Relaxed crystal structures

GdTiSiO5 (P-1), relaxed in r2SCAN+U:
{"group": "P-1", "cell": {"a": 5.438, "b": 5.641, "c": 6.951, "alpha": 104.45, "beta": 100.71, "gamma": 107.37}, "sites": [["Gd", "2i", 0.3531, 0.6838, 0.2188], ["Ti", "1a", 0, 0, 0], ["Ti", "1b", 0, 0, 0.5], ["Si", "2i", 0.3111, 0.6688, 0.7446], ["O", "2i", 0.071, 0.6516, 0.859], ["O", "2i", 0.095, 0.9236, 0.247], ["O", "2i", 0.2828, 0.384, 0.5972], ["O", "2i", 0.3229, 0.8766, 0.6172], ["O", "2i", 0.4191, 0.2541, 0.0614]]}

AlTiO3 (Cc), relaxed in r2SCAN+U:
{"group": "Cc", "cell": {"a": 8.61, "b": 5.036, "c": 5.245, "beta": 122.2}, "sites": [["Al", "4a", 0, 0.2452, 0], ["Ti", "4a", 0.2046, 0.2491, 0.6252], ["O", "4a", 0.0835, 0.4438, 0.7933], ["O", "4a", 0.2595, 0.1308, 0.3013], ["O", "4a", 0.4611, 0.4257, 0.7966]]}

Pt2TiO6 (P42/mnm), relaxed in r2SCAN+U:
{"group": "P4_2/mnm", "cell": {"a": 4.568, "c": 9.285}, "sites": [["Pt", "4e", 0, 0, 0.332], ["Ti", "2a", 0, 0, 0], ["O", "4f", 0.3061, 0.3061, 0], ["O", "8j", 0.3074, 0.3074, 0.3392]]}

Mg2TiO4 (P4122), relaxed in r2SCAN+U:
{"group": "P4_122", "cell": {"a": 5.982, "c": 8.402}, "sites": [["Mg", "4c", 0.252, 0.252, 0.375], ["Mg", "4a", 0, 0.2474, 0], ["Ti", "4b", 0.5, 0.2367, 0], ["O", "8d", -0.0261, 0.7374, 0.2525], ["O", "8d", 0.5175, 0.2605, 0.2336]]}

Li2TiO3 (C2/c), relaxed in r2SCAN:
{"group": "C2/c", "cell": {"a": 5.047, "b": 8.761, "c": 9.696, "beta": 100.22}, "sites": [["Li", "8f", 0.2397, 0.0797, -0.0005], ["Li", "4d", 0.25, 0.25, 0.5], ["Li", "4e", 0, 0.0842, 0.25], ["Ti", "4e", 0, 0.4172, 0.25], ["Ti", "4e", 0, 0.7493, 0.25], ["O", "8f", 0.1402, 0.2629, 0.1365], ["O", "8f", 0.1058, 0.5842, 0.1366], ["O", "8f", 0.1389, 0.906, 0.1341]]}

GdGaTiO5 (Pbam), relaxed in r2SCAN+U:
{"group": "Pbam", "cell": {"a": 7.402, "b": 8.625, "c": 5.792}, "sites": [["Gd", "4g", 0.133, 0.1687, 0], ["Ti", "4f", 0, 0.5, 0.2523], ["Ga", "4h", 0.3918, 0.3564, 0.5], ["O", "4e", 0, 0, 0.2765], ["O", "4g", 0.1633, 0.4443, 0], ["O", "4h", 0.1541, 0.4273, 0.5], ["O", "8i", 0.3931, 0.2077, 0.248]]}

GdRhTiO5 (Pbam), relaxed in r2SCAN+U:
{"group": "Pbam", "cell": {"a": 7.389, "b": 8.669, "c": 5.926}, "sites": [["Gd", "4g", 0.1371, 0.1713, 0], ["Rh", "4f", 0, 0.5, 0.2484], ["Ti", "4h", 0.3859, 0.3544, 0.5], ["O", "4e", 0, 0, 0.2835], ["O", "4g", 0.1712, 0.4397, 0], ["O", "4h", 0.1611, 0.4256, 0.5], ["O", "8i", 0.3912, 0.2158, 0.2474]]}

GdAlTiO5 (Pbam), relaxed in r2SCAN+U:
{"group": "Pbam", "cell": {"a": 7.326, "b": 8.52, "c": 5.73}, "sites": [["Gd", "4g", 0.1316, 0.1684, 0], ["Ti", "4f", 0, 0.5, 0.2543], ["Al", "4h", 0.3925, 0.3602, 0.5], ["O", "4e", 0, 0, 0.2848], ["O", "4g", 0.1648, 0.445, 0], ["O", "4h", 0.1612, 0.4278, 0.5], ["O", "8i", 0.3948, 0.2114, 0.2567]]}

GdTiSiO5 (Pbam), relaxed in r2SCAN+U:
{"group": "Pbam", "cell": {"a": 7.542, "b": 8.421, "c": 5.556}, "sites": [["Gd", "4g", 0.1499, 0.1754, 0], ["Ti", "4f", 0, 0.5, 0.2734], ["Si", "4h", 0.3949, 0.3633, 0.5], ["O", "4e", 0, 0, 0.2971], ["O", "4g", 0.1686, 0.4504, 0], ["O", "4h", 0.1891, 0.4217, 0.5], ["O", "8i", 0.4063, 0.2265, 0.2691]]}

GdTi(BO3)2 (P-1), relaxed in r2SCAN+U:
{"group": "P-1", "cell": {"a": 4.81, "b": 4.874, "c": 5.999, "alpha": 66.04, "beta": 67.09, "gamma": 60.49}, "sites": [["Gd", "1a", 0, 0, 0], ["Ti", "1h", 0.5, 0.5, 0.5], ["B", "2i", 0.2412, 0.2411, 0.2733], ["O", "2i", 0.0562, 0.7264, 0.7329], ["O", "2i", 0.2757, 0.5085, 0.269], ["O", "2i", 0.4887, 0.0492, 0.7354]]}

GdAlTiO5 (P-1), relaxed in r2SCAN+U:
{"group": "P-1", "cell": {"a": 5.365, "b": 5.645, "c": 7.082, "alpha": 106.01, "beta": 100.2, "gamma": 107.95}, "sites": [["Gd", "2i", 0.3517, 0.6892, 0.2128], ["Ti", "1a", 0, 0, 0], ["Ti", "1b", 0, 0, 0.5], ["Al", "2i", 0.3125, 0.6757, 0.7414], ["O", "2i", 0.064, 0.6684, 0.8747], ["O", "2i", 0.0946, 0.9442, 0.248], ["O", "2i", 0.2806, 0.3555, 0.6039], ["O", "2i", 0.2988, 0.8752, 0.5925], ["O", "2i", 0.3932, 0.2368, 0.0495]]}

GdAlTiO5 (Pbam), relaxed in r2SCAN+U:
{"group": "Pbam", "cell": {"a": 7.421, "b": 8.469, "c": 5.684}, "sites": [["Gd", "4g", 0.1411, 0.1712, 0], ["Al", "4f", 0, 0.5, 0.2444], ["Ti", "4h", 0.3762, 0.3544, 0.5], ["O", "4e", 0, 0, 0.2803], ["O", "4g", 0.1583, 0.4437, 0], ["O", "4h", 0.1503, 0.4291, 0.5], ["O", "8i", 0.3941, 0.2059, 0.2534]]}
